Relaxed point defects in Ag2MgGaF7 (Imma)

Each is one defect in a periodic cell, named by the atoms that it adds and removes. Nearby atoms may have rearranged, and its site needn't be the most stable one. Unless it was free, the lattice is the bulk crystal's, which may come from another functional.

One F vacancy (Ag16F55Ga8Mg8, charge -1), relaxed in r2SCAN:
87
Lattice="7.2547 0 -7.6711 7.2547 0 7.6711 7.2547 -10.1875 0" pbc="T T T"
Ga 10.915 -5.122 -7.616
F 9.506 -4.003 -7.017
Ag 14.502 -10.144 -6.926
F 10.977 -6.098 -5.974
Ag 13.151 -8.077 -5.811
Mg 9.087 -2.562 -5.761
F 10.882 -2.56 -5.029
F 5.826 -1.128 -4.475
F 8.68 -1.124 -4.472
F 8.605 -3.869 -4.361
F 13.134 -3.83 -4.299
Ga 14.506 -10.058 -4.067
Ag 10.891 -10.092 -3.851
Ga 7.258 -5.084 -3.814
Ag 10.92 -5.099 -3.822
Ga 14.512 -5.016 -3.754
F 8.666 -6.216 -3.275
F 13.128 -8.992 -3.243
F 15.882 -8.99 -3.241
F 13.148 -6.181 -3.157
F 15.873 -6.172 -3.14
F 10.896 -7.631 -2.652
F 7.251 -0.894 -2.349
F 7.245 -4.195 -2.116
F 14.497 -4.072 -2.074
Ag 5.46 -2.543 -2.072
Ag 9.034 -2.538 -2.057
Mg 9.075 -7.644 -1.959
Mg 12.698 -7.629 -1.9
Mg 16.316 -7.631 -1.895
Ag 12.699 -2.456 -1.935
F 3.706 -0.962 -1.712
F 10.802 -0.96 -1.712
F 10.872 -4.151 -1.614
F 7.25 -7.558 -1.327
F 14.505 -7.605 -1.161
F 9.519 -9.098 -0.726
F 19.489 -9.087 -0.722
F 12.27 -9.034 -0.575
F 16.739 -9.04 -0.575
F 9.516 -6.294 -0.596
F 12.222 -6.296 -0.529
F 16.795 -6.306 -0.512
Ag 7.252 -0.161 -0.096
Ag 7.25 -5.347 -0.002
Ag 14.507 -5.225 -0.028
Ga 10.844 -5.121 0.049
Ga 3.621 -0.012 -0.046
Ga 10.884 -0.011 -0.045
F 2.264 -1.233 0.492
F 12.246 -1.227 0.491
F 5.029 -3.95 0.625
F 9.472 -3.958 0.628
F 12.253 -3.987 0.628
F 4.97 -1.158 0.61
F 9.538 -1.166 0.604
F 14.509 -2.489 1.214
F 7.253 -2.457 1.254
F 10.785 -9.226 1.601
F 18.221 -9.229 1.603
F 10.818 -6.084 1.699
Ag 8.595 -8.091 1.862
Ag 12.667 -7.658 1.894
Ag 16.356 -7.654 1.904
Mg 12.674 -2.565 1.904
Mg 5.441 -2.536 1.943
Mg 9.065 -2.539 1.942
F 14.506 -9.303 2.083
F 14.52 -6.011 2.187
F 7.271 -5.859 2.251
F 10.88 -2.566 2.637
F 13.16 -3.879 3.296
F 5.865 -1.142 3.302
F 8.649 -1.137 3.298
F 8.629 -3.819 3.383
Ga 14.51 -10.153 3.822
Ag 10.872 -10.093 3.817
Ag 10.843 -5.099 3.855
F 13.132 -8.931 4.278
F 15.883 -8.924 4.275
F 13.104 -6.224 4.381
F 10.86 -7.628 5.018
F 7.255 -0.766 5.552
Mg 12.682 -7.641 5.706
Ag 9.049 -2.454 5.75
F 10.864 -4.147 6.064
F 12.244 -6.279 7.055

One Mg vacancy (Ag16F56Ga8Mg7, charge -2), relaxed in r2SCAN:
87
Lattice="7.2547 0 -7.6711 7.2547 0 7.6711 7.2547 -10.1875 0" pbc="T T T"
F 9.529 -3.888 -7.131
F 10.878 -6.039 -6.018
Ag 12.693 -7.639 -5.752
Mg 9.067 -2.547 -5.756
F 14.509 -9.241 -5.498
F 10.882 -2.559 -5.067
F 8.663 -3.934 -4.429
F 13.111 -3.945 -4.422
F 8.606 -1.208 -4.381
F 5.856 -1.149 -4.422
Ag 10.878 -10.123 -3.824
Ag 10.879 -5.157 -3.826
Ga 7.287 -5.072 -3.836
Ga 14.493 -5.091 -3.833
Ga 7.237 -0.004 -3.835
Ag 18.036 -9.953 -3.689
F 15.798 -9.087 -3.188
F 13.114 -9.018 -3.238
F 13.115 -6.265 -3.24
F 8.648 -6.237 -3.239
F 15.799 -6.193 -3.184
F 10.885 -7.64 -2.625
F 7.326 -4.12 -2.163
F 14.425 -4.102 -2.166
F 7.173 -0.992 -2.167
Mg 9.069 -7.639 -1.917
Mg 12.702 -7.64 -1.885
Ag 5.441 -2.542 -1.921
Ag 9.067 -2.461 -1.915
Ag 12.698 -2.547 -1.916
F 10.806 -4.123 -1.676
F 3.554 -0.969 -1.675
F 10.969 -0.994 -1.672
F 7.252 -7.64 -1.211
F 14.307 -7.64 -0.783
F 16.846 -9.088 -0.659
F 16.849 -6.195 -0.661
F 12.185 -9.067 -0.636
F 9.49 -9.04 -0.595
F 19.53 -9.012 -0.598
F 9.49 -6.241 -0.593
F 12.185 -6.211 -0.637
Ag 14.607 -9.946 -0.148
Ag 14.608 -5.336 -0.149
Ag 7.259 -10.12 -0.017
Ag 7.259 -5.155 -0.015
Ga 3.644 -5.091 -0.013
Ga 10.849 -5.071 0
Ga 3.596 -0.021 0.001
Ga 10.899 -0.001 -0.009
F 12.234 -3.893 0.534
F 4.982 -1.196 0.538
F 9.53 -1.207 0.539
F 5.023 -3.946 0.586
F 9.471 -3.934 0.593
F 2.219 -1.16 0.59
F 12.28 -1.144 0.586
Ag 16.106 -7.639 1.125
F 7.252 -2.561 1.23
F 14.506 -2.533 1.229
F 10.908 -9.281 1.662
F 18.129 -9.242 1.656
F 10.911 -5.998 1.662
Mg 12.694 -2.563 1.916
Mg 5.44 -2.529 1.918
Mg 9.068 -2.545 1.916
Ag 12.685 -7.638 1.954
F 14.475 -9.274 2.177
F 7.258 -6.036 2.173
F 14.481 -6.001 2.175
F 10.882 -2.532 2.605
Ag 9.279 -7.638 2.701
F 8.664 -1.154 3.239
F 8.607 -3.882 3.296
F 13.156 -3.897 3.296
F 5.902 -1.194 3.297
Ga 7.288 -0.018 3.836
Ag 10.78 -5.33 3.985
F 15.902 -9.037 4.429
F 13.206 -9.071 4.477
F 13.208 -6.213 4.472
F 11.09 -7.641 4.601
F 7.334 -0.971 5.508
Mg 12.689 -7.639 5.719
Ag 9.068 -2.631 5.755
F 10.966 -4.094 5.998
F 12.28 -6.261 7.068

One Ga vacancy (Ag16F56Ga7Mg8, charge -3), relaxed in r2SCAN:
87
Lattice="7.2547 0 -7.6711 7.2547 0 7.6711 7.2547 -10.1875 0" pbc="T T T"
F 14.508 -8.565 -6.242
F 10.955 -6.025 -5.999
Mg 9.045 -2.568 -5.756
Ag 12.679 -7.627 -5.352
F 10.881 -2.73 -5.077
F 8.614 -4.144 -4.631
F 5.759 -1.422 -4.288
F 8.727 -1.418 -4.298
F 13.113 -3.766 -4.217
Ag 11.229 -10.185 -3.836
Ag 10.882 -5.096 -3.834
Ag 10.524 -0.008 -3.833
Ga 14.509 -4.929 -3.705
F 8.648 -6.425 -3.454
F 13.026 -8.777 -3.366
F 15.999 -8.762 -3.382
F 13.153 -6.048 -3.041
F 15.869 -6.04 -3.038
F 10.881 -7.45 -2.59
F 7.255 -4.424 -2.302
Ag 5.423 -2.569 -2.302
Ag 9.084 -2.564 -2.31
F 14.508 -3.968 -2.025
Mg 9.077 -7.647 -1.934
Mg 12.716 -7.62 -1.911
Mg 16.303 -7.617 -1.915
Ag 12.632 -2.517 -1.913
F 10.811 -4.164 -1.672
F 3.54 -0.916 -1.656
F 10.974 -0.921 -1.658
F 7.255 -7.557 -1.363
F 7.253 -1.629 -1.418
F 14.51 -7.569 -1.114
F 16.759 -9.051 -0.635
F 9.564 -8.981 -0.588
F 12.259 -9.042 -0.618
F 19.455 -8.982 -0.59
F 5.054 -6.218 -0.628
F 9.458 -6.218 -0.632
F 12.21 -6.289 -0.489
F 16.81 -6.295 -0.483
Ag 14.508 -10.132 -0.019
Ga 3.683 -5.096 0.003
Ag 7.254 -5.087 0
Ga 10.827 -5.09 -0.002
Ag 14.51 -5.091 0.001
Ag 14.509 -0.051 0.01
Ga 3.625 0.001 0.004
Ga 10.882 0 -0.001
F 12.208 -3.891 0.485
F 16.81 -3.897 0.491
F 5.049 -3.967 0.634
F 9.455 -3.967 0.627
F 4.944 -1.203 0.594
F 9.563 -1.203 0.589
F 2.247 -1.141 0.626
F 12.259 -1.137 0.633
F 14.508 -2.621 1.115
F 7.252 -2.631 1.365
F 10.966 -9.27 1.664
F 18.045 -9.265 1.656
F 10.813 -6.018 1.668
Ag 12.626 -7.671 1.918
Ag 16.387 -7.669 1.913
Mg 12.715 -2.568 1.916
Mg 5.431 -2.539 1.938
Mg 9.075 -2.539 1.933
F 14.508 -6.22 2.025
F 14.506 -9.235 2.178
Ag 9.085 -7.616 2.3
F 7.253 -5.764 2.301
F 10.878 -2.744 2.589
F 13.151 -4.145 3.038
F 5.857 -1.123 3.24
F 8.657 -1.117 3.232
F 8.644 -3.76 3.453
Ga 14.51 -5.259 3.705
Ag 10.882 -5.091 3.835
Ga 7.256 0.001 3.837
F 13.118 -6.426 4.217
F 13.111 -9.067 4.439
F 15.912 -9.066 4.435
F 10.885 -7.444 5.082
F 7.261 -0.955 5.494
Mg 12.688 -7.646 5.737
Ag 9.137 -2.518 5.754
F 10.95 -4.169 6.004

One Ga vacancy (Ag16F56Ga7Mg8, charge -2, atomic moments summing to 1 μB), relaxed in r2SCAN:
87
Lattice="7.2547 0 -7.6711 7.2547 0 7.6711 7.2547 -10.1875 0" pbc="T T T"
F 9.56 -3.893 -7.176
F 14.508 -8.742 -6.175
F 10.982 -6.03 -6
Mg 9.047 -2.553 -5.745
Ag 12.719 -7.625 -5.391
F 10.886 -2.714 -5.078
F 8.62 -4.128 -4.611
F 13.122 -3.791 -4.251
F 5.708 -1.423 -4.231
F 8.761 -1.429 -4.237
Ag 11.181 -10.175 -3.833
Ag 10.882 -5.101 -3.835
Ag 10.57 -0.02 -3.839
Ga 14.506 -4.951 -3.716
F 12.989 -8.766 -3.428
F 16.05 -8.759 -3.446
F 8.637 -6.401 -3.419
F 13.148 -6.066 -3.06
F 15.87 -6.063 -3.066
F 10.876 -7.465 -2.589
F 7.259 -4.376 -2.284
Ag 5.471 -2.567 -2.266
Ag 9.045 -2.566 -2.273
F 14.511 -3.979 -2.043
Mg 9.077 -7.643 -1.94
Mg 12.715 -7.637 -1.922
Mg 16.307 -7.635 -1.931
Ag 12.623 -2.539 -1.944
F 10.781 -4.159 -1.673
F 3.567 -0.958 -1.637
F 10.948 -0.961 -1.637
F 7.256 -1.432 -1.499
F 7.256 -7.648 -1.323
F 14.512 -7.61 -1.151
F 12.279 -9.076 -0.633
F 16.74 -9.079 -0.647
F 9.543 -9.011 -0.617
F 19.477 -9.013 -0.618
F 5.069 -6.232 -0.607
F 9.443 -6.231 -0.615
F 12.204 -6.293 -0.494
F 16.814 -6.294 -0.495
Ga 18.136 -10.186 0
Ga 3.687 -5.095 0.002
Ag 7.254 -5.092 0.001
Ga 10.822 -5.091 -0.003
Ag 14.51 -5.091 0.002
Ga 3.626 0 0.003
Ag 7.255 -0.045 0.098
F 12.203 -3.892 0.493
F 5.064 -3.956 0.619
F 9.44 -3.953 0.605
F 4.967 -1.175 0.622
F 9.54 -1.174 0.619
F 2.227 -1.109 0.64
F 12.277 -1.107 0.646
F 14.506 -2.578 1.149
F 7.252 -2.542 1.322
F 10.943 -9.231 1.644
F 18.068 -9.225 1.638
F 10.776 -6.023 1.668
Ag 16.394 -7.647 1.941
Mg 12.711 -2.552 1.929
Mg 5.431 -2.544 1.945
Mg 9.075 -2.546 1.938
Ag 12.612 -7.648 1.962
F 14.504 -6.209 2.043
F 14.505 -9.27 2.144
Ag 9.039 -7.616 2.261
F 7.25 -5.81 2.284
F 10.872 -2.739 2.586
F 13.151 -4.121 3.065
F 5.862 -1.143 3.279
F 8.651 -1.141 3.27
F 8.63 -3.787 3.415
Ga 14.512 -5.237 3.717
Ag 10.882 -5.093 3.836
Ga 7.257 0 3.839
F 13.13 -6.397 4.257
F 13.117 -9.046 4.402
F 15.908 -9.047 4.397
F 10.891 -7.452 5.085
F 7.263 -0.916 5.535
Mg 12.688 -7.641 5.733
Ag 9.152 -2.541 5.713
F 10.988 -4.162 6.004
Ag 14.507 -10.135 7.587

One interstitial F atom (Ag16F57Ga8Mg8, charge -1), relaxed in r2SCAN:
89
Lattice="7.2547 0 -7.6711 7.2547 0 7.6711 7.2547 -10.1875 0" pbc="T T T"
F 10.716 -6.109 -5.972
Mg 9.069 -2.557 -5.818
Ag 12.723 -7.448 -5.704
F 14.535 -9.101 -5.614
F 10.837 -2.55 -4.977
F 8.664 -4.118 -4.7
F 5.934 -1.07 -4.592
F 8.591 -1.129 -4.55
F 13.116 -3.866 -4.241
Ga 14.55 -10.065 -3.974
Ag 10.898 -10.053 -3.823
Ag 10.866 -5.012 -3.838
Ga 14.52 -5.047 -3.778
Ag 10.854 -0.176 -3.809
F 8.684 -6.492 -3.509
F 13.138 -8.901 -3.422
F 15.981 -8.925 -3.437
F 15.844 -6.289 -3.262
F 13.124 -6.247 -3.308
F 10.88 -7.718 -2.607
Ag 5.203 -2.494 -2.623
F 7.545 -4.454 -2.338
F 7.293 -0.63 -2.294
F 14.527 -4.155 -2.095
Mg 12.702 -7.651 -1.935
Mg 16.319 -7.678 -1.926
Mg 9.059 -7.622 -1.912
Ag 12.606 -2.562 -1.914
F 10.739 -4.065 -1.654
F 10.637 -1.036 -1.6
F 3.612 -0.801 -1.63
Ag 8.722 -2.517 -1.512
F 14.505 -7.628 -1.268
F 7.246 -7.668 -1.24
F 19.473 -9.143 -0.754
F 6.474 -2.617 -0.808
F 12.212 -6.19 -0.715
F 16.749 -6.295 -0.581
F 9.456 -6.184 -0.606
F 12.27 -8.968 -0.495
F 16.736 -9.042 -0.539
F 9.52 -8.911 -0.477
F 4.998 -6.364 -0.477
Ag 7.26 -10.121 -0.025
Ag 14.513 -5.16 -0.011
Ga 18.133 -5.16 0.03
Ga 10.864 -5.066 -0.033
Ag 7.189 -4.753 -0.021
Ag 7.199 -0.434 0.034
Ga 10.866 -0.023 0.003
Ga 10.873 -10.119 0.06
F 16.791 -3.88 0.448
F 12.268 -3.914 0.504
F 12.241 -1.23 0.479
F 2.241 -1.139 0.546
F 9.581 -3.901 0.743
F 4.906 -1.081 0.806
F 4.918 -4.09 0.87
F 9.568 -1.113 0.852
F 14.537 -2.548 1.083
F 18.327 -9.219 1.623
F 10.981 -6.043 1.607
F 7.322 -2.542 1.611
F 10.804 -9.207 1.756
Mg 12.761 -2.557 1.83
Ag 16.32 -7.83 1.916
Ag 12.705 -7.837 1.997
Ag 9.086 -7.478 1.963
Mg 5.418 -2.562 1.987
F 14.426 -6.217 2.052
F 7.287 -5.823 2.147
Mg 9.176 -2.56 2.129
F 14.615 -9.486 2.179
F 11.028 -2.576 2.772
F 13.257 -3.978 3.13
F 5.841 -1.206 3.391
F 8.751 -3.942 3.452
F 8.729 -1.248 3.528
Ga 14.58 -5.238 3.686
Ag 10.918 -5.236 3.85
Ga 7.267 -0.082 3.914
F 13.16 -9.012 4.345
F 13.146 -6.313 4.337
F 15.87 -9.108 4.527
F 10.887 -7.578 5.051
F 7.18 -0.996 5.59
Mg 12.704 -7.649 5.737
Ag 9.152 -2.562 5.876
F 10.979 -4.28 6.022

One interstitial Ag atom (Ag17F56Ga8Mg8, charge +1), relaxed in r2SCAN:
89
Lattice="7.2547 0 -7.6711 7.2547 0 7.6711 7.2547 -10.1875 0" pbc="T T T"
Ga 10.885 -5.128 -7.648
F 10.883 -6.021 -5.976
Mg 9.038 -2.563 -5.867
Ag 12.574 -7.618 -5.612
F 14.293 -9.22 -5.516
F 10.775 -2.568 -4.959
F 8.621 -1.08 -4.615
F 8.52 -3.914 -4.512
F 13.054 -4.045 -4.377
F 5.983 -1.298 -4.383
Ga 14.527 -10.162 -3.885
Ag 10.841 -10.072 -3.804
Ag 10.914 -5.25 -3.757
Ga 14.519 -5.111 -3.834
F 15.877 -8.927 -3.417
F 13.225 -6.42 -3.348
F 8.65 -6.227 -3.267
F 13.118 -9.168 -3.133
Ag 4.816 -2.692 -2.801
F 10.901 -7.696 -2.678
Ag 9.316 -2.498 -2.554
F 7.12 -4.176 -2.29
F 7.54 -0.875 -2.222
F 14.444 -4.216 -2.149
Mg 9.074 -7.67 -1.98
Mg 16.342 -7.651 -1.976
Mg 12.7 -7.664 -1.904
Ag 12.777 -2.556 -1.773
F 10.757 -4.107 -1.701
F 3.85 -0.888 -1.652
F 11.017 -0.936 -1.657
F 14.534 -7.674 -1.211
F 7.29 -7.648 -1.159
F 12.253 -6.147 -0.751
Ag 6.704 -2.434 -0.752
F 9.538 -9.071 -0.659
F 16.745 -9.113 -0.718
F 9.53 -6.294 -0.64
F 5.07 -6.208 -0.554
F 16.825 -6.392 -0.521
F 12.256 -8.936 -0.439
F 19.447 -8.944 -0.435
Ag 7.306 -5.226 -0.1
Ga 10.859 -5.075 -0.058
Ag 7.254 -10.151 0.007
Ag 14.536 -9.892 -0.018
Ag 14.49 -5.178 -0.009
Ga 3.662 -0.007 0.021
Ga 10.845 -0.026 0.008
F 2.313 -1.266 0.427
F 16.72 -3.994 0.528
F 12.198 -3.852 0.459
F 9.473 -1.232 0.534
F 9.456 -4.008 0.647
F 4.924 -3.839 0.579
F 12.248 -1.092 0.658
F 5.033 -1.102 0.766
F 14.5 -2.544 1.059
F 7.204 -2.601 1.427
Ag 8.919 -7.658 1.545
Ag 16.159 -7.727 1.65
F 10.937 -6.08 1.559
F 10.681 -9.287 1.683
F 17.924 -9.27 1.665
Mg 12.729 -2.566 1.823
Mg 9.101 -2.567 1.96
F 14.492 -6.163 2.136
F 7.335 -5.976 2.137
Mg 5.341 -2.576 2.086
F 14.256 -9.363 2.236
Ag 12.48 -7.747 2.343
F 10.936 -2.55 2.65
F 13.083 -4.083 3.066
F 8.661 -1.135 3.24
F 8.635 -3.88 3.364
F 5.863 -1.309 3.5
Ag 10.851 -5.327 3.774
Ga 14.494 -5.164 3.757
Ag 10.878 -10.132 3.873
Ga 7.248 -0.07 3.899
F 15.826 -8.973 4.325
F 13.172 -6.368 4.397
F 8.666 -6.215 4.454
F 13.135 -9.143 4.605
F 10.925 -7.644 5.026
F 7.448 -0.961 5.573
Mg 12.71 -7.668 5.84
Ag 9.104 -2.614 5.792
F 10.802 -4.313 5.968

One interstitial Mg atom (Ag16F56Ga8Mg9, charge +2), loosely relaxed in r2SCAN:
89
Lattice="7.2547 0 -7.6711 7.2547 0 7.6711 7.2547 -10.1875 0" pbc="T T T"
Ga 10.878 -5.085 -7.655
F 9.527 -3.879 -7.128
F 10.883 -6.019 -5.988
Ag 12.756 -7.642 -5.89
Mg 9.055 -2.529 -5.771
F 14.635 -9.248 -5.495
F 10.879 -2.463 -5.068
F 8.612 -3.912 -4.469
F 5.893 -1.185 -4.464
F 8.647 -1.17 -4.367
Ag 10.879 -4.926 -3.927
Ga 7.268 -5.071 -3.848
Ga 7.235 -0.021 -3.849
F 13.093 -9.025 -3.393
F 8.665 -6.258 -3.394
F 13.097 -6.263 -3.397
F 15.852 -9.053 -3.156
F 15.85 -6.234 -3.156
F 10.88 -7.641 -2.417
F 7.381 -4.177 -2.17
F 14.382 -4.182 -2.17
F 7.129 -0.918 -2.17
Mg 8.961 -7.642 -2.102
Mg 12.798 -7.642 -2.102
Ag 5.457 -2.689 -2.041
Ag 9.052 -2.405 -2.043
Ag 12.716 -2.409 -2.033
Mg 16.324 -7.643 -1.834
F 10.878 -4.028 -1.719
F 3.632 -1.067 -1.722
F 10.885 -0.843 -1.708
F 7.276 -7.645 -1.205
F 14.484 -7.641 -1.207
F 9.587 -8.991 -0.655
F 12.176 -8.99 -0.652
F 9.585 -6.291 -0.653
F 12.177 -6.289 -0.655
F 16.751 -9.011 -0.514
F 19.508 -9.004 -0.507
F 5.004 -6.27 -0.515
F 16.758 -6.277 -0.512
Ga 10.882 -4.924 -0.101
Ga 3.628 -0.172 -0.105
Mg 10.882 -7.639 0.01
Ag 7.176 -5.035 0.032
Ag 14.582 -5.042 0.034
Ag 7.326 -0.057 0.035
Ag 14.432 -0.055 0.031
Ga 10.875 -0.007 0.018
F 4.972 -3.875 0.543
F 9.528 -1.221 0.541
F 12.229 -1.212 0.548
F 9.468 -3.986 0.593
F 12.293 -3.98 0.59
F 2.216 -1.112 0.589
F 5.039 -1.109 0.598
F 7.252 -2.55 1.19
F 14.507 -2.547 1.186
F 10.879 -9.05 1.447
F 10.883 -6.232 1.45
F 18.126 -9.264 1.686
Ag 16.253 -7.641 1.779
Mg 9.056 -2.568 1.902
Mg 12.705 -2.565 1.903
Mg 5.449 -2.53 1.906
F 14.37 -9.25 2.18
F 7.385 -6.033 2.175
F 14.375 -6.036 2.179
Ag 9.13 -7.642 2.59
Ag 12.622 -7.643 2.601
F 10.88 -2.631 2.603
F 5.891 -3.914 3.208
F 8.614 -1.184 3.203
F 8.649 -3.924 3.308
F 13.108 -3.925 3.307
F 5.858 -1.175 3.312
Ag 10.881 -10.174 3.735
Ag 10.88 -5.12 3.738
Ag 10.88 -0.173 3.745
Ga 7.237 -5.075 3.821
Ga 7.271 -0.025 3.825
F 15.92 -9.021 4.274
F 13.165 -9.056 4.522
F 13.167 -6.232 4.519
F 10.88 -7.641 5.004
F 7.386 -0.918 5.503
Ag 9.054 -2.685 5.62
Mg 12.691 -7.642 5.84
F 10.878 -4.251 5.96

One interstitial Ga atom (Ag16F56Ga9Mg8, charge +3), relaxed in r2SCAN:
89
Lattice="7.2547 0 -7.6711 7.2547 0 7.6711 7.2547 -10.1875 0" pbc="T T T"
F 9.669 -3.925 -6.821
Ag 12.942 -7.766 -6.082
F 11.203 -6.003 -6.118
F 14.8 -9.344 -5.468
Mg 9.102 -2.546 -5.515
F 10.896 -2.545 -4.778
F 5.922 -1.224 -4.409
F 8.593 -3.875 -4.116
F 8.57 -1.291 -4.056
Ag 10.842 -5.329 -3.886
Ga 7.228 -0.008 -3.839
Ag 10.774 -10.043 -3.735
F 13.101 -9.065 -3.329
F 13.119 -6.272 -3.313
F 15.859 -6.281 -3.174
F 8.479 -6.137 -2.979
F 15.748 -9.209 -2.905
F 10.798 -7.612 -2.668
F 14.409 -4.122 -2.302
Mg 12.649 -7.637 -2.004
Ag 9.353 -2.575 -1.998
Ag 12.578 -2.556 -1.876
Mg 9.03 -7.645 -1.807
Mg 16.29 -7.638 -1.817
F 6.871 -3.854 -1.794
F 6.851 -1.169 -1.796
F 10.932 -4.348 -1.734
F 10.877 -0.757 -1.714
F 3.294 -1.022 -1.593
F 7.176 -7.667 -1.169
F 14.437 -7.605 -1.176
F 12.2 -9.18 -0.823
Ga 6.208 -2.521 -0.714
F 19.477 -8.91 -0.555
F 12.217 -6.386 -0.536
F 16.688 -6.209 -0.514
F 9.438 -9.009 -0.433
F 16.798 -8.886 -0.384
F 9.52 -6.335 -0.435
Ag 14.477 -5.152 -0.126
Ga 10.832 -10.176 -0.026
Ga 18.152 -10.15 0.018
Ag 7.277 -5.535 0.02
Ga 10.903 -5.126 0.014
Ag 14.539 -9.699 0.054
F 5.097 -3.751 0.323
F 5.082 -1.331 0.327
F 9.554 -3.875 0.459
F 12.341 -3.941 0.463
F 9.525 -1.156 0.52
F 12.328 -1.164 0.454
F 7.219 -2.53 0.853
F 2.403 -1.139 0.876
F 14.638 -2.538 1.225
F 11.226 -9.29 1.588
Ag 12.93 -7.56 1.595
F 18.314 -9.332 1.734
F 11.005 -5.954 1.724
Mg 12.779 -2.546 1.773
Mg 9.147 -2.546 1.869
F 14.768 -5.994 2.128
Mg 5.333 -2.544 2.057
F 7.42 -6.249 2.212
F 14.747 -9.055 2.258
Ag 9.386 -7.707 2.284
Ag 16.672 -7.591 2.282
F 10.973 -2.552 2.541
F 5.943 -4.069 2.97
F 5.949 -1.023 2.972
F 8.628 -3.997 3.091
F 13.193 -3.888 3.238
F 8.621 -1.161 3.168
Ga 14.532 -10.164 3.806
Ag 10.835 -9.976 3.803
Ga 7.271 -5.14 3.773
Ga 14.485 -5.133 3.751
Ag 10.777 -5.23 3.937
F 13.098 -6.227 4.316
F 13.131 -9.007 4.353
F 15.868 -9.073 4.586
Ag 11.755 -2.531 4.764
F 10.802 -7.68 4.997
F 7.093 -0.981 5.411
Mg 12.65 -7.643 5.659
F 10.581 -4.026 6.062
Ag 8.554 -2.536 6.572
F 12.201 -6.085 6.821
Ag 14.477 -10.097 7.585
Ga 10.841 -5.083 7.624

One interstitial Ga atom (Ag16F56Ga9Mg8, charge +1), loosely relaxed in r2SCAN:
89
Lattice="7.2547 0 -7.6711 7.2547 0 7.6711 7.2547 -10.1875 0" pbc="T T T"
F 9.559 -3.881 -7.134
F 10.922 -5.952 -5.995
Mg 9.026 -2.548 -5.761
F 14.485 -9.112 -5.625
Ag 12.653 -7.543 -5.605
F 10.752 -2.544 -4.883
F 8.604 -4.044 -4.563
F 5.922 -1.108 -4.55
F 8.595 -1.06 -4.556
F 13.062 -3.935 -4.251
Ga 14.52 -10.062 -3.974
Ag 10.869 -10.087 -3.81
Ga 14.511 -5.063 -3.786
Ag 18.083 -10.123 -3.743
Ag 10.83 -5.166 -3.737
F 13.103 -8.943 -3.39
F 15.89 -8.868 -3.419
F 8.637 -6.425 -3.425
F 13.165 -6.279 -3.264
F 15.888 -6.215 -3.217
F 10.884 -7.66 -2.636
Ag 5.299 -2.54 -2.642
F 7.314 -4.399 -2.286
F 7.29 -0.698 -2.289
F 14.49 -4.142 -2.112
Mg 9.071 -7.664 -1.923
Mg 12.697 -7.646 -1.922
Mg 16.326 -7.621 -1.923
Ag 12.646 -2.548 -1.831
F 3.682 -0.953 -1.662
F 10.729 -4.084 -1.632
Ag 8.842 -2.543 -1.556
F 10.726 -1.009 -1.637
F 14.512 -7.702 -1.223
F 7.257 -7.581 -1.22
F 12.29 -9.076 -0.589
F 19.48 -9.055 -0.639
F 9.535 -9.01 -0.552
F 16.757 -9.037 -0.609
F 16.79 -6.274 -0.552
F 5.035 -6.208 -0.583
F 9.503 -6.248 -0.611
F 12.225 -6.231 -0.639
Ga 6.471 -2.556 -0.366
Ag 14.563 -10.042 -0.105
Ag 7.312 -5.25 -0.103
Ga 3.637 -5.081 -0.008
Ga 10.865 -5.088 -0.005
Ag 14.515 -5.091 -0.004
Ga 3.64 -0.013 -0.009
Ga 10.865 -0.012 -0.006
F 12.228 -3.905 0.518
F 2.304 -1.209 0.542
F 12.227 -1.196 0.513
F 9.493 -3.931 0.691
F 5.031 -3.845 0.677
F 5.031 -1.253 0.671
F 9.493 -1.168 0.69
F 14.519 -2.547 1.086
F 7.171 -2.549 1.486
F 18.152 -9.244 1.642
F 10.897 -6.041 1.645
F 10.925 -9.331 1.675
Mg 12.73 -2.549 1.827
Ag 16.369 -7.683 1.974
Ag 9.118 -7.6 1.986
F 14.477 -6.171 2.048
Ag 12.649 -7.741 2.083
Mg 9.164 -2.549 2.067
F 14.53 -9.386 2.158
F 7.274 -5.895 2.163
Mg 5.275 -2.547 2.228
F 10.986 -2.55 2.742
F 13.188 -3.978 3.131
F 8.649 -3.894 3.369
F 5.805 -1.151 3.41
F 8.648 -1.2 3.366
Ga 14.528 -5.222 3.7
Ag 10.87 -5.188 3.861
Ga 7.257 -0.029 3.881
F 13.104 -6.331 4.291
F 13.167 -8.996 4.403
F 15.889 -9.07 4.455
F 10.884 -7.625 5.035
F 7.229 -0.955 5.553
Mg 12.696 -7.636 5.751
Ag 9.036 -2.546 5.941
F 10.943 -4.141 6.01
Ag 7.264 -0.013 7.666
